Relaxed surfaces of BaSrSiO4 (Pnma)

Miller indices refer to the conventional cell with roughly a = 7.3 Å, b = 5.8 Å, c = 9.8 Å. A slab's termination, or an adsorbate's site, needn't be the most stable one. Unless it was free, the lattice is the bulk crystal's, which may come from another functional.

A (001) slab (8 Ba, 32 O, 8 Si and 8 Sr atoms), relaxed in r2SCAN with the first 28 atoms held:
56
Lattice="5.7284 0 0 0 7.3412 0 0 0 34.407" pbc="T T F"
Sr 4.296 0.01 12.816
O 0.092 2.162 13.175
O 2.772 2.162 13.175
Ba 1.432 4.836 13.893
O 1.432 0.02 14.039
Si 1.432 1.637 13.956
O 4.296 5.041 14.027
O 1.432 2.3 15.464
Si 4.296 5.705 15.535
O 4.296 7.321 15.452
Ba 4.296 2.505 15.598
O 2.956 5.179 16.316
O 5.636 5.179 16.316
Sr 1.432 7.331 16.675
Sr 1.432 3.661 17.732
O 2.956 1.508 18.091
O 5.636 1.508 18.091
Ba 4.296 6.176 18.809
Si 4.296 2.034 18.872
O 1.432 5.97 18.943
O 4.296 3.65 18.955
O 4.296 1.371 20.38
O 1.432 3.691 20.368
Ba 1.432 1.166 20.514
Si 1.432 5.307 20.451
O 0.092 5.833 21.232
O 2.772 5.833 21.232
Sr 4.296 3.681 21.591
Sr 1.432 3.335 8.15
O 2.939 1.489 8.384
O 5.653 1.489 8.384
Si 4.296 2.078 9.046
O 4.296 3.715 9.027
O 1.432 5.688 9
Ba 4.296 6.315 8.985
O 4.296 1.461 10.598
Si 1.432 5.234 10.569
Ba 1.432 1.055 10.698
O 1.432 3.613 10.657
O 0.098 5.846 11.317
O 2.766 5.846 11.317
Sr 4.296 3.676 11.756
Sr 4.296 0.005 22.651
O 0.098 2.175 23.09
O 2.766 2.175 23.09
Ba 1.432 4.725 23.709
O 1.432 7.284 23.75
Si 1.432 1.563 23.838
O 4.296 5.131 23.809
O 4.296 0.044 25.38
O 1.432 2.018 25.407
Ba 4.296 2.645 25.422
Si 4.296 5.748 25.361
O 2.939 5.159 26.023
O 5.653 5.159 26.023
Sr 1.432 7.006 26.257

A (010) slab (8 Ba, 32 O, 8 Si and 8 Sr atoms), relaxed in r2SCAN with the first 24 atoms held:
56
Lattice="7.3412 0 0 0 9.8321 0 0 0 27.0724" pbc="T T F"
O 1.371 0.719 12.104
Sr 3.681 1.929 12.104
Sr 0.01 2.987 12.104
O 5.041 4.197 12.104
O 7.321 5.623 12.104
Si 5.705 5.705 12.104
Ba 2.505 5.768 12.104
Si 2.034 9.043 12.104
Ba 6.176 8.98 12.104
O 3.65 9.125 12.104
O 5.179 6.486 13.444
O 1.508 8.262 13.444
O 5.833 1.57 13.628
O 2.162 3.346 13.628
O 3.691 0.707 14.968
Si 5.307 0.789 14.968
Ba 1.166 0.852 14.968
Si 1.637 4.127 14.968
Ba 4.836 4.064 14.968
O 0.02 4.209 14.968
O 2.3 5.635 14.968
Sr 7.331 6.845 14.968
Sr 3.661 7.903 14.968
O 5.97 9.113 14.968
O 6.124 1.463 8.015
O 2.454 3.453 8.015
Ba 1.298 1.298 8.854
Ba 4.969 3.618 8.854
O 3.774 0.487 9.038
O 0.103 4.429 9.038
Si 5.407 0.599 9.17
Si 1.737 4.317 9.17
O 2.335 5.842 9.323
O 6.005 8.906 9.323
Sr 0.005 6.827 9.559
Sr 3.676 7.921 9.559
O 5.727 1.443 10.579
O 2.056 3.473 10.579
O 5.205 6.499 10.767
O 1.535 8.249 10.767
O 5.807 1.583 16.306
O 2.136 3.333 16.306
O 5.285 6.359 16.493
O 1.614 8.389 16.493
Sr 3.665 1.911 17.513
Sr 7.336 3.005 17.513
O 1.336 0.926 17.749
O 5.007 3.99 17.749
Si 5.605 5.515 17.902
Si 1.934 9.233 17.902
O 7.238 5.403 18.035
O 3.567 9.345 18.035
Ba 2.373 6.214 18.219
Ba 6.043 8.534 18.219
O 4.888 6.379 19.057
O 1.217 8.369 19.057

A (100) slab (8 Ba, 32 O, 8 Si and 8 Sr atoms), relaxed in r2SCAN with the first 24 atoms held:
56
Lattice="5.7284 0 0 0 9.8321 0 0 0 30.5023" pbc="T T F"
Ba 1.432 5.768 12.746
O 4.296 5.635 12.951
O 2.956 3.346 13.089
O 5.636 3.346 13.089
Si 1.432 9.043 13.217
Si 4.296 4.127 13.614
O 0.092 8.262 13.743
O 2.772 8.262 13.743
O 1.432 0.719 13.88
Ba 4.296 0.852 14.086
Sr 1.432 2.987 15.241
O 4.296 4.209 15.231
O 1.432 5.623 15.271
Sr 4.296 6.845 15.261
Ba 1.432 8.98 16.417
O 4.296 9.113 16.622
O 2.956 1.57 16.759
O 5.636 1.57 16.759
Si 1.432 5.705 16.888
Si 4.296 0.789 17.285
O 0.092 6.486 17.414
O 2.772 6.486 17.414
O 1.432 4.197 17.551
Ba 4.296 4.064 17.756
O 1.432 5.326 8.035
Sr 1.432 2.943 8.149
Ba 1.432 8.713 9.151
O 2.962 1.654 9.334
O 5.631 1.654 9.334
O 4.296 9.142 9.332
Si 1.432 5.597 9.621
Si 4.296 0.845 9.855
O 0.133 6.392 10.211
O 2.731 6.392 10.211
O 1.432 4.089 10.322
Ba 4.296 4.193 10.504
O 4.296 0.855 11.494
Sr 4.296 7.915 11.518
Sr 1.432 1.907 11.592
O 1.432 9.124 11.591
O 4.296 0.708 18.911
Sr 4.296 7.925 18.911
Sr 1.432 1.917 18.985
O 1.432 8.977 19.008
Ba 1.432 5.639 19.998
O 4.296 5.743 20.18
O 2.998 3.44 20.291
O 5.595 3.44 20.291
Si 1.432 8.987 20.648
Si 4.296 4.235 20.881
O 1.432 0.691 21.171
O 0.098 8.178 21.169
O 2.767 8.178 21.169
Ba 4.296 1.119 21.352
Sr 4.296 6.889 22.353
O 4.296 4.506 22.468

A (011) slab (12 Ba, 48 O, 12 Si and 12 Sr atoms), relaxed in r2SCAN with the first 32 atoms held:
84
Lattice="7.3412 0 0 0 11.3791 0 0 0 30.1166" pbc="T T F"
Sr 3.681 2.388 12.317
Sr 7.331 8.078 12.317
Sr 0.01 3.301 12.85
Sr 3.661 8.991 12.85
O 5.833 1.311 13.454
O 5.041 4.348 13.459
O 5.179 7 13.454
O 5.97 10.037 13.459
Ba 1.166 0.015 14.25
O 7.321 5.579 14.177
Ba 2.505 5.705 14.25
Si 5.705 5.651 14.218
O 3.691 11.269 14.177
Si 5.307 11.34 14.218
O 2.162 2.844 14.347
O 1.508 8.534 14.347
O 5.179 5.651 15.769
O 5.833 11.341 15.769
Si 1.637 2.845 15.898
Ba 4.836 2.79 15.867
O 0.02 2.916 15.94
Si 2.034 8.534 15.898
Ba 6.176 8.48 15.867
O 3.65 8.606 15.94
O 2.162 1.495 16.663
O 2.3 4.148 16.657
O 1.508 7.185 16.663
O 1.371 9.837 16.657
Sr 7.331 5.194 17.267
Sr 3.681 10.883 17.267
Sr 0.01 0.418 17.799
Sr 3.661 6.107 17.799
Sr 3.957 0.465 8.193
Sr 7.054 6.155 8.193
O 6.241 4.052 8.529
O 4.771 9.742 8.529
O 6.079 1.428 8.729
O 4.933 7.117 8.729
O 3.825 2.806 8.997
O 7.187 8.495 8.997
O 1.81 0.056 9.288
Ba 1.266 2.845 9.298
Si 5.44 2.839 9.251
O 1.86 5.746 9.288
Ba 2.404 8.535 9.298
Si 5.572 8.528 9.251
Si 2.17 0.042 10.881
O 5.743 2.942 10.868
Ba 4.704 5.611 10.853
Si 1.5 5.732 10.881
O 5.269 8.632 10.868
Ba 6.308 11.301 10.853
O 3.773 0.21 11.027
O 7.239 5.9 11.027
O 1.403 1.306 11.622
O 2.042 4.347 11.581
O 2.267 6.996 11.622
O 1.628 10.036 11.581
O 5.074 1.499 18.495
O 5.299 4.149 18.535
O 5.938 7.189 18.495
O 5.713 9.838 18.535
O 0.102 2.596 19.09
O 3.569 8.285 19.09
Si 5.841 2.764 19.236
O 1.598 5.553 19.249
Si 5.171 8.453 19.236
O 2.073 11.243 19.249
Ba 2.637 2.884 19.264
Ba 1.034 8.574 19.264
O 5.481 2.749 20.828
Ba 6.075 5.65 20.818
O 5.531 8.439 20.828
Ba 4.937 11.339 20.818
Si 1.901 5.657 20.865
Si 1.769 11.346 20.865
O 0.155 0 21.12
O 3.516 5.689 21.12
O 2.408 1.378 21.387
O 1.263 7.068 21.387
O 1.1 4.443 21.587
O 2.57 10.133 21.587
Sr 0.287 2.341 21.924
Sr 3.384 8.03 21.924
